Relaxed structures from a DFT study of NH3 adsorbed on bare Ta(110)

They can include metastable forms and reference structures, such as a clean host or a free molecule. Learned potentials proposed many of the starting structures, and made any amorphous part.

A slab (H3NTa64), relaxed in r2SCAN+rVV10 with the first 32 atoms held:
68
Lattice="11.4097 0 0 -3.8032 10.7572 0 0 0 24" pbc="T T F"
Ta 0.951 1.345 5
Ta 3.803 1.345 5
Ta 6.656 1.345 5
Ta 9.508 1.345 5
Ta 0 4.034 5
Ta 2.852 4.034 5
Ta 5.705 4.034 5
Ta 8.557 4.034 5
Ta -0.951 6.723 5
Ta 1.902 6.723 5
Ta 4.754 6.723 5
Ta 7.606 6.723 5
Ta -1.902 9.412 5
Ta 0.951 9.412 5
Ta 3.803 9.412 5
Ta 6.656 9.412 5
Ta 0 0 7.329
Ta 2.852 0 7.329
Ta 5.705 0 7.329
Ta 8.557 0 7.329
Ta -0.951 2.689 7.329
Ta 1.902 2.689 7.329
Ta 4.754 2.689 7.329
Ta 7.606 2.689 7.329
Ta -1.902 5.379 7.329
Ta 0.951 5.379 7.329
Ta 3.803 5.379 7.329
Ta 6.656 5.379 7.329
Ta -2.852 8.068 7.329
Ta 0 8.068 7.329
Ta 2.852 8.068 7.329
Ta 5.705 8.068 7.329
Ta 0.952 1.347 9.642
Ta 3.8 1.342 9.642
Ta 9.509 1.344 9.649
Ta -0.001 4.03 9.642
Ta 5.698 4.039 9.649
Ta 1.908 6.718 9.649
Ta 7.608 6.727 9.642
Ta -1.903 9.413 9.649
Ta 3.806 9.415 9.642
Ta 6.654 9.411 9.642
Ta 6.65 1.351 9.654
Ta 2.856 4.037 9.663
Ta 8.55 4.037 9.654
Ta -0.943 6.72 9.653
Ta 4.752 6.719 9.664
Ta 0.956 9.406 9.653
Ta 0 0.001 11.878
Ta 2.85 0 11.893
Ta -0.949 2.687 11.894
Ta 1.91 2.702 11.865
Ta 4.754 2.685 11.866
Ta 7.627 2.676 11.894
Ta -1.901 5.378 11.891
Ta 0.947 5.378 11.866
Ta 6.66 5.381 11.866
Ta -2.853 8.069 11.893
Ta -0.021 8.083 11.894
Ta 2.851 8.072 11.867
Ta 5.696 8.056 11.865
Ta 1.902 10.756 11.891
Ta 4.757 10.756 11.894
Ta 3.804 5.376 12.163
N 3.797 5.377 14.45
H 4.573 4.816 14.792
H 2.937 4.977 14.817
H 3.901 6.316 14.825

A slab (H3NTa64), relaxed in rev-vdW-DF2 with the first 32 atoms held:
68
Lattice="11.4314 0 0 -3.8105 10.7776 0 0 0 24.0456" pbc="T T F"
Ta 0.953 1.348 5.009
Ta 3.81 1.348 5.009
Ta 6.669 1.348 5.009
Ta 9.526 1.348 5.009
Ta 0 4.042 5.009
Ta 2.857 4.042 5.009
Ta 5.716 4.042 5.009
Ta 8.573 4.042 5.009
Ta -0.953 6.736 5.009
Ta 1.906 6.736 5.009
Ta 4.763 6.736 5.009
Ta 7.621 6.736 5.009
Ta -1.906 9.43 5.009
Ta 0.953 9.43 5.009
Ta 3.81 9.43 5.009
Ta 6.669 9.43 5.009
Ta 0 0 7.343
Ta 2.857 0 7.343
Ta 5.716 0 7.343
Ta 8.573 0 7.343
Ta -0.953 2.694 7.343
Ta 1.906 2.694 7.343
Ta 4.763 2.694 7.343
Ta 7.621 2.694 7.343
Ta -1.906 5.389 7.343
Ta 0.953 5.389 7.343
Ta 3.81 5.389 7.343
Ta 6.669 5.389 7.343
Ta -2.857 8.083 7.343
Ta 0 8.083 7.343
Ta 2.857 8.083 7.343
Ta 5.716 8.083 7.343
Ta 0.953 1.348 9.661
Ta 3.809 1.347 9.662
Ta 9.526 1.347 9.667
Ta 6.663 1.354 9.671
Ta 0 4.04 9.662
Ta 2.861 4.047 9.677
Ta 5.706 4.048 9.67
Ta 8.566 4.044 9.67
Ta -0.944 6.733 9.671
Ta 1.915 6.729 9.67
Ta 4.759 6.731 9.676
Ta 7.621 6.737 9.662
Ta -1.905 9.43 9.668
Ta 0.958 9.424 9.671
Ta 3.811 9.431 9.662
Ta 6.668 9.429 9.661
Ta 0.001 -0.001 11.895
Ta 2.856 0 11.909
Ta 5.715 0.001 11.905
Ta 8.575 0 11.909
Ta 1.914 2.707 11.881
Ta 4.763 2.689 11.891
Ta 7.636 2.684 11.91
Ta 10.478 2.692 11.908
Ta -1.905 5.388 11.905
Ta 0.948 5.387 11.891
Ta 6.675 5.39 11.889
Ta -2.859 8.084 11.909
Ta -0.014 8.093 11.911
Ta 2.858 8.09 11.889
Ta 5.706 8.069 11.883
Ta 3.81 5.389 12.143
N 3.819 5.388 14.455
H 3.505 4.487 14.831
H 4.756 5.585 14.824
H 3.184 6.116 14.805

A slab (H3NTa64), relaxed in vdW-DF2 with the first 32 atoms held:
68
Lattice="11.7143 0 0 -3.9048 11.0444 0 0 0 24.6408" pbc="T T F"
Ta 0.976 1.381 5.133
Ta 3.905 1.381 5.133
Ta 6.834 1.381 5.133
Ta 9.762 1.381 5.133
Ta 0 4.142 5.133
Ta 2.928 4.142 5.133
Ta 5.857 4.142 5.133
Ta 8.786 4.142 5.133
Ta -0.976 6.902 5.133
Ta 1.953 6.902 5.133
Ta 4.881 6.902 5.133
Ta 7.809 6.902 5.133
Ta -1.953 9.663 5.133
Ta 0.976 9.663 5.133
Ta 3.905 9.663 5.133
Ta 6.834 9.663 5.133
Ta 0 0 7.525
Ta 2.928 0 7.525
Ta 5.857 0 7.525
Ta 8.786 0 7.525
Ta -0.976 2.761 7.525
Ta 1.953 2.761 7.525
Ta 4.881 2.761 7.525
Ta 7.809 2.761 7.525
Ta -1.953 5.523 7.525
Ta 0.976 5.523 7.525
Ta 3.905 5.523 7.525
Ta 6.834 5.523 7.525
Ta -2.928 8.283 7.525
Ta 0 8.283 7.525
Ta 2.928 8.283 7.525
Ta 5.857 8.283 7.525
Ta 0.978 1.38 9.9
Ta 3.904 1.379 9.9
Ta 6.828 1.386 9.909
Ta 9.763 1.38 9.906
Ta 0.001 4.139 9.9
Ta 2.933 4.146 9.916
Ta 5.848 4.148 9.906
Ta 8.779 4.144 9.909
Ta -0.968 6.899 9.91
Ta 1.963 6.895 9.906
Ta 4.877 6.896 9.917
Ta 7.81 6.904 9.9
Ta -1.951 9.663 9.906
Ta 0.982 9.657 9.91
Ta 3.908 9.663 9.901
Ta 6.834 9.663 9.9
Ta 8.79 0.001 12.198
Ta 7.827 2.749 12.197
Ta -0.976 2.756 12.198
Ta 1.964 2.773 12.172
Ta 4.881 2.756 12.176
Ta -1.951 5.521 12.196
Ta 0.973 5.518 12.176
Ta 6.838 5.524 12.175
Ta -2.926 8.283 12.198
Ta -0.013 8.292 12.199
Ta 2.931 8.287 12.176
Ta 5.849 8.268 12.172
Ta -3.902 11.042 12.185
Ta -0.976 11.041 12.198
Ta 1.955 11.042 12.196
Ta 3.905 5.52 12.44
N 3.9 5.524 14.833
H 3.736 4.592 15.214
H 4.785 5.866 15.208
H 3.16 6.134 15.184

A slab (H3NTa64), relaxed in RPBE with the first 32 atoms held:
68
Lattice="11.5683 0 0 -3.8561 10.9067 0 0 0 24.3336" pbc="T T F"
Ta 0.964 1.364 5.069
Ta 3.856 1.364 5.069
Ta 6.748 1.364 5.069
Ta 9.64 1.364 5.069
Ta 0 4.09 5.069
Ta 2.892 4.09 5.069
Ta 5.784 4.09 5.069
Ta 8.676 4.09 5.069
Ta -0.964 6.816 5.069
Ta 1.928 6.816 5.069
Ta 4.82 6.816 5.069
Ta 7.712 6.816 5.069
Ta -1.928 9.543 5.069
Ta 0.964 9.543 5.069
Ta 3.856 9.543 5.069
Ta 6.748 9.543 5.069
Ta 0 0 7.431
Ta 2.892 0 7.431
Ta 5.784 0 7.431
Ta 8.676 0 7.431
Ta -0.964 2.726 7.431
Ta 1.928 2.726 7.431
Ta 4.82 2.726 7.431
Ta 7.712 2.726 7.431
Ta -1.928 5.454 7.431
Ta 0.964 5.454 7.431
Ta 3.856 5.454 7.431
Ta 6.748 5.454 7.431
Ta -2.892 8.18 7.431
Ta 0 8.18 7.431
Ta 2.892 8.18 7.431
Ta 5.784 8.18 7.431
Ta 0.965 1.364 9.776
Ta 3.853 1.363 9.777
Ta 6.742 1.369 9.787
Ta 9.64 1.363 9.783
Ta 0 4.087 9.777
Ta 2.895 4.095 9.798
Ta 5.776 4.096 9.783
Ta 8.669 4.093 9.787
Ta -0.957 6.814 9.787
Ta 1.936 6.811 9.784
Ta 4.816 6.812 9.798
Ta 7.712 6.82 9.777
Ta -1.929 9.544 9.783
Ta 0.969 9.538 9.787
Ta 3.859 9.545 9.777
Ta 6.747 9.542 9.777
Ta 0 -0.001 12.03
Ta 2.889 0 12.044
Ta 5.784 0.001 12.042
Ta 8.678 0.002 12.044
Ta 1.936 2.739 12.019
Ta 4.818 2.723 12.021
Ta 7.73 2.714 12.043
Ta 10.603 2.724 12.044
Ta 0.96 5.45 12.021
Ta -1.929 5.453 12.042
Ta 6.752 5.456 12.02
Ta -2.893 8.182 12.044
Ta -0.017 8.192 12.044
Ta 2.893 8.186 12.02
Ta 5.775 8.168 12.02
Ta 3.855 5.455 12.304
N 3.854 5.455 14.656
H 3.655 4.524 15.031
H 4.753 5.767 15.032
H 3.133 6.093 15.006
